Relaxed point defects in Ra2ZrTaO6 (Fm-3m)

Each is one defect in a periodic cell, named by the atoms that it adds and removes. Nearby atoms may have rearranged, and its site needn't be the most stable one. Unless it was free, the lattice is the bulk crystal's, which may come from another functional.

One O vacancy (O35Ra12Ta6Zr6), relaxed in r2SCAN:
59
Lattice="8.3816 -4.1908 4.1908 8.3816 4.1908 -4.1908 -4.1908 4.1908 8.3816" pbc="T T T"
Ra 6.288 2.093 -2.093
Ra 10.475 2.1 -2.1
O 8.386 4.192 -2.051
Ta 4.222 0 0
O 6.258 0 0
Zr 8.4 0 0
O 10.538 0 0
Ta 12.558 0 0
O 14.608 0 0
Zr 16.715 0 0
O 4.182 2.025 0.001
O 12.574 2.042 -0.001
O 8.387 2.153 0
O 6.343 4.178 -0.012
Ta 8.381 4.19 0.002
O 4.184 0 2.026
O 12.572 0 2.041
O 8.383 4.192 2.037
Ra 6.288 -2.093 2.093
Ra 10.476 -2.1 2.1
Ra 2.093 2.093 2.093
Ra 6.291 2.101 2.097
Ra 10.477 2.095 2.095
O 4.19 4.19 2.149
Ra 6.284 6.289 2.097
O 8.384 0 2.153
O 8.382 -2.05 4.191
O 2.041 0.003 4.191
Zr 4.191 -0.003 4.191
O 6.341 -0.003 4.187
Ta 8.38 0 4.188
O 10.42 0 4.194
Zr 12.573 0.003 4.191
O -0.001 2.041 4.192
O 8.381 2.04 4.191
O 12.569 2.146 4.191
O 4.192 2.154 4.19
O 2.152 4.203 4.204
Ta 4.19 4.189 4.192
O 6.232 4.191 4.188
Zr 8.382 4.191 4.194
O 10.532 4.194 4.193
O 4.195 6.242 4.19
O 8.378 0 6.235
O 4.196 4.191 6.229
Ra 6.282 -2.091 6.294
O 4.19 0 6.342
Ra 2.1 2.093 6.281
Ra 6.287 2.096 6.287
Ra 10.473 2.087 6.282
O 8.383 4.191 6.34
O -0.009 4.19 6.357
Ta 4.19 0.002 8.381
O 6.229 -0.003 8.381
Zr 8.382 0 8.379
O 4.193 2.037 8.382
O 8.382 2.15 8.382
O -0.007 2.165 8.381
O 4.191 0 10.432
